Relaxed structures from a DFT study of atomic H adsorbed on Mo/N-terminated β-Mo2N(001)

They can include metastable forms and reference structures, such as a clean host or a free molecule. Learned potentials proposed many of the starting structures, and made any amorphous part.

A slab (HMo72N36), relaxed in rev-vdW-DF2 with the first 72 atoms held:
109
Lattice="12.0037 0 0 -3.0009 9.0027 0 0 0 25" pbc="T T F"
Mo 1.511 1.5 6
Mo 7.512 1.5 6
Mo -1.49 4.501 6
Mo 4.511 4.501 6
Mo 1.51 7.502 6
Mo 7.512 7.502 6
N 0.01 0 6.094
N 6.012 0 6.094
N 3.011 3.001 6.094
N 9.013 3.001 6.094
N 0.01 6.002 6.094
N 6.012 6.002 6.094
Mo 4.511 1.5 6.188
Mo 10.513 1.5 6.188
Mo 1.511 4.501 6.188
Mo 7.512 4.501 6.188
Mo -1.49 7.502 6.188
Mo 4.511 7.502 6.188
Mo 3.011 0 7.997
Mo 9.013 0 7.997
Mo 0.01 3.001 7.997
Mo 6.012 3.001 7.997
Mo 3.011 6.002 7.997
Mo 9.013 6.002 7.997
N 1.511 1.5 8.091
N 7.512 1.5 8.091
N -1.49 4.501 8.091
N 4.511 4.501 8.091
N 1.51 7.502 8.091
N 7.512 7.502 8.091
Mo 0.01 0 8.185
Mo 6.012 0 8.185
Mo 3.011 3.001 8.185
Mo 9.013 3.001 8.185
Mo 0.01 6.002 8.185
Mo 6.012 6.002 8.185
Mo 4.511 1.5 9.993
Mo 10.513 1.5 9.993
Mo 1.511 4.501 9.993
Mo 7.512 4.501 9.993
Mo -1.49 7.502 9.993
Mo 4.511 7.502 9.993
N 3.011 0 10.088
N 9.013 0 10.088
N 0.01 3.001 10.088
N 6.012 3.001 10.088
N 3.011 6.002 10.088
N 9.013 6.002 10.088
Mo 1.511 1.5 10.182
Mo 7.512 1.5 10.182
Mo -1.49 4.501 10.182
Mo 4.511 4.501 10.182
Mo 1.51 7.502 10.182
Mo 7.512 7.502 10.182
Mo 0.01 0 11.99
Mo 6.012 0 11.99
Mo 3.011 3.001 11.99
Mo 9.013 3.001 11.99
Mo 0.01 6.002 11.99
Mo 6.012 6.002 11.99
N 4.511 1.5 12.084
N 10.513 1.5 12.084
N 1.511 4.501 12.084
N 7.512 4.501 12.084
N -1.49 7.502 12.084
N 4.511 7.502 12.084
Mo 3.011 0 12.178
Mo 9.013 0 12.178
Mo 0.01 3.001 12.178
Mo 6.012 3.001 12.178
Mo 3.011 6.002 12.178
Mo 9.013 6.002 12.178
N 0.006 0.004 14.06
N 3.013 2.998 14.061
N 9.011 3.004 14.061
N 0.014 5.998 14.06
N 6.011 6.003 14.061
N 3.012 9.002 14.061
Mo 1.509 1.5 14.158
Mo 7.511 1.501 14.163
Mo -1.489 4.502 14.158
Mo 4.513 4.5 14.163
Mo -1.49 7.502 14.223
Mo 1.51 7.502 14.157
Mo 7.513 7.502 14.157
Mo 4.52 1.506 14.264
Mo 10.516 1.507 14.262
Mo 1.508 4.495 14.262
Mo 7.504 4.496 14.264
Mo 4.511 7.502 14.267
Mo 9.015 0.007 15.986
Mo 0.01 3.001 15.993
Mo 6.012 3.001 15.987
Mo 3.008 5.995 15.987
Mo 9.021 6.014 16.009
Mo 0.002 8.99 16.009
Mo 6.017 0.01 16.059
Mo 3.02 3.003 16.058
Mo 9.003 2.998 16.058
Mo -0.018 6.026 16.061
Mo 6.006 5.992 16.059
Mo -2.963 8.979 16.061
N 1.516 1.516 16.314
N 7.509 1.504 16.334
N 4.514 4.497 16.334
N 10.507 4.486 16.313
N 1.53 7.501 16.312
N 7.492 7.504 16.312
H -1.489 7.503 16.422

A slab (HMo72N36), relaxed in rev-vdW-DF2 with the first 72 atoms held:
109
Lattice="12.0037 0 0 -3.0009 9.0027 0 0 0 25" pbc="T T F"
Mo 1.511 1.5 6
Mo 7.512 1.5 6
Mo -1.49 4.501 6
Mo 4.511 4.501 6
Mo 1.51 7.502 6
Mo 7.512 7.502 6
N 0.01 0 6.094
N 6.012 0 6.094
N 3.011 3.001 6.094
N 9.013 3.001 6.094
N 0.01 6.002 6.094
N 6.012 6.002 6.094
Mo 4.511 1.5 6.188
Mo 10.513 1.5 6.188
Mo 1.511 4.501 6.188
Mo 7.512 4.501 6.188
Mo -1.49 7.502 6.188
Mo 4.511 7.502 6.188
Mo 3.011 0 7.997
Mo 9.013 0 7.997
Mo 0.01 3.001 7.997
Mo 6.012 3.001 7.997
Mo 3.011 6.002 7.997
Mo 9.013 6.002 7.997
N 1.511 1.5 8.091
N 7.512 1.5 8.091
N -1.49 4.501 8.091
N 4.511 4.501 8.091
N 1.51 7.502 8.091
N 7.512 7.502 8.091
Mo 0.01 0 8.185
Mo 6.012 0 8.185
Mo 3.011 3.001 8.185
Mo 9.013 3.001 8.185
Mo 0.01 6.002 8.185
Mo 6.012 6.002 8.185
Mo 4.511 1.5 9.993
Mo 10.513 1.5 9.993
Mo 1.511 4.501 9.993
Mo 7.512 4.501 9.993
Mo -1.49 7.502 9.993
Mo 4.511 7.502 9.993
N 3.011 0 10.088
N 9.013 0 10.088
N 0.01 3.001 10.088
N 6.012 3.001 10.088
N 3.011 6.002 10.088
N 9.013 6.002 10.088
Mo 1.511 1.5 10.182
Mo 7.512 1.5 10.182
Mo -1.49 4.501 10.182
Mo 4.511 4.501 10.182
Mo 1.51 7.502 10.182
Mo 7.512 7.502 10.182
Mo 0.01 0 11.99
Mo 6.012 0 11.99
Mo 3.011 3.001 11.99
Mo 9.013 3.001 11.99
Mo 0.01 6.002 11.99
Mo 6.012 6.002 11.99
N 4.511 1.5 12.084
N 10.513 1.5 12.084
N 1.511 4.501 12.084
N 7.512 4.501 12.084
N -1.49 7.502 12.084
N 4.511 7.502 12.084
Mo 3.011 0 12.178
Mo 9.013 0 12.178
Mo 0.01 3.001 12.178
Mo 6.012 3.001 12.178
Mo 3.011 6.002 12.178
Mo 9.013 6.002 12.178
N 0.011 0 14.061
N 6.008 0.003 14.061
N 3.009 3.004 14.061
N 9.015 2.998 14.061
N 0.009 6.003 14.061
N 6.016 5.999 14.061
Mo 1.51 1.502 14.162
Mo 7.512 1.498 14.159
Mo -1.489 4.5 14.163
Mo 4.512 4.504 14.159
Mo 1.512 7.502 14.158
Mo 4.512 7.503 14.224
Mo 7.511 7.504 14.158
Mo 4.513 1.506 14.262
Mo 10.52 1.504 14.266
Mo 1.504 4.498 14.265
Mo 7.511 4.497 14.262
Mo -1.49 7.503 14.267
Mo 3.013 0.007 15.987
Mo 0.01 3.001 15.986
Mo 6.012 3.001 15.991
Mo 3.019 6.014 16.011
Mo 9.011 5.995 15.986
Mo 6.003 8.99 16.012
Mo 0.016 0.009 16.059
Mo 3.002 2.999 16.058
Mo 9.022 3.004 16.058
Mo 0.004 5.992 16.059
Mo 5.986 6.025 16.063
Mo 3.037 8.98 16.062
N 1.508 1.504 16.332
N 7.517 1.517 16.314
N -1.488 4.498 16.332
N 4.507 4.486 16.314
N 1.49 7.503 16.312
N 7.533 7.502 16.312
H 4.512 7.504 16.421

A slab (HMo72N36), relaxed in rev-vdW-DF2 with the first 72 atoms held:
109
Lattice="12.0037 0 0 -3.0009 9.0027 0 0 0 25" pbc="T T F"
Mo 1.511 1.5 6
Mo 7.512 1.5 6
Mo -1.49 4.501 6
Mo 4.511 4.501 6
Mo 1.51 7.502 6
Mo 7.512 7.502 6
N 0.01 0 6.094
N 6.012 0 6.094
N 3.011 3.001 6.094
N 9.013 3.001 6.094
N 0.01 6.002 6.094
N 6.012 6.002 6.094
Mo 4.511 1.5 6.188
Mo 10.513 1.5 6.188
Mo 1.511 4.501 6.188
Mo 7.512 4.501 6.188
Mo -1.49 7.502 6.188
Mo 4.511 7.502 6.188
Mo 3.011 0 7.997
Mo 9.013 0 7.997
Mo 0.01 3.001 7.997
Mo 6.012 3.001 7.997
Mo 3.011 6.002 7.997
Mo 9.013 6.002 7.997
N 1.511 1.5 8.091
N 7.512 1.5 8.091
N -1.49 4.501 8.091
N 4.511 4.501 8.091
N 1.51 7.502 8.091
N 7.512 7.502 8.091
Mo 0.01 0 8.185
Mo 6.012 0 8.185
Mo 3.011 3.001 8.185
Mo 9.013 3.001 8.185
Mo 0.01 6.002 8.185
Mo 6.012 6.002 8.185
Mo 4.511 1.5 9.993
Mo 10.513 1.5 9.993
Mo 1.511 4.501 9.993
Mo 7.512 4.501 9.993
Mo -1.49 7.502 9.993
Mo 4.511 7.502 9.993
N 3.011 0 10.088
N 9.013 0 10.088
N 0.01 3.001 10.088
N 6.012 3.001 10.088
N 3.011 6.002 10.088
N 9.013 6.002 10.088
Mo 1.511 1.5 10.182
Mo 7.512 1.5 10.182
Mo -1.49 4.501 10.182
Mo 4.511 4.501 10.182
Mo 1.51 7.502 10.182
Mo 7.512 7.502 10.182
Mo 0.01 0 11.99
Mo 6.012 0 11.99
Mo 3.011 3.001 11.99
Mo 9.013 3.001 11.99
Mo 0.01 6.002 11.99
Mo 6.012 6.002 11.99
N 4.511 1.5 12.084
N 10.513 1.5 12.084
N 1.511 4.501 12.084
N 7.512 4.501 12.084
N -1.49 7.502 12.084
N 4.511 7.502 12.084
Mo 3.011 0 12.178
Mo 9.013 0 12.178
Mo 0.01 3.001 12.178
Mo 6.012 3.001 12.178
Mo 3.011 6.002 12.178
Mo 9.013 6.002 12.178
N 0.011 0 14.059
N 6.011 0 14.065
N 3.011 3.001 14.065
N 9.011 3.001 14.059
Mo -1.481 4.492 14.137
N 0.011 6.005 14.059
N 6.011 5.999 14.059
Mo 7.503 7.511 14.137
Mo 1.513 1.498 14.162
Mo 7.509 1.503 14.163
Mo 4.512 4.5 14.165
Mo 1.51 7.504 14.165
Mo 4.511 1.5 14.269
Mo 10.514 1.501 14.267
Mo 1.507 4.496 14.265
Mo 7.501 4.491 14.262
Mo -1.479 7.513 14.262
Mo 4.515 7.507 14.265
Mo 3.016 0.002 15.979
Mo 9.013 -0.001 15.985
Mo 0.01 3.001 15.986
Mo 6.007 2.999 15.979
Mo 3.011 6.002 15.98
Mo 9.013 6.002 16.023
Mo 0.006 0.013 16.053
Mo 3.006 3.005 16.062
Mo 9.017 2.988 16.053
Mo 0.024 5.995 16.052
Mo 5.998 6.009 16.052
Mo 3.016 8.998 16.062
N 1.516 1.495 16.333
N 7.507 1.506 16.333
N -1.472 4.482 16.282
N 4.509 4.503 16.334
N 1.512 7.501 16.334
N 7.494 7.522 16.282
H 9.01 6.003 17.758
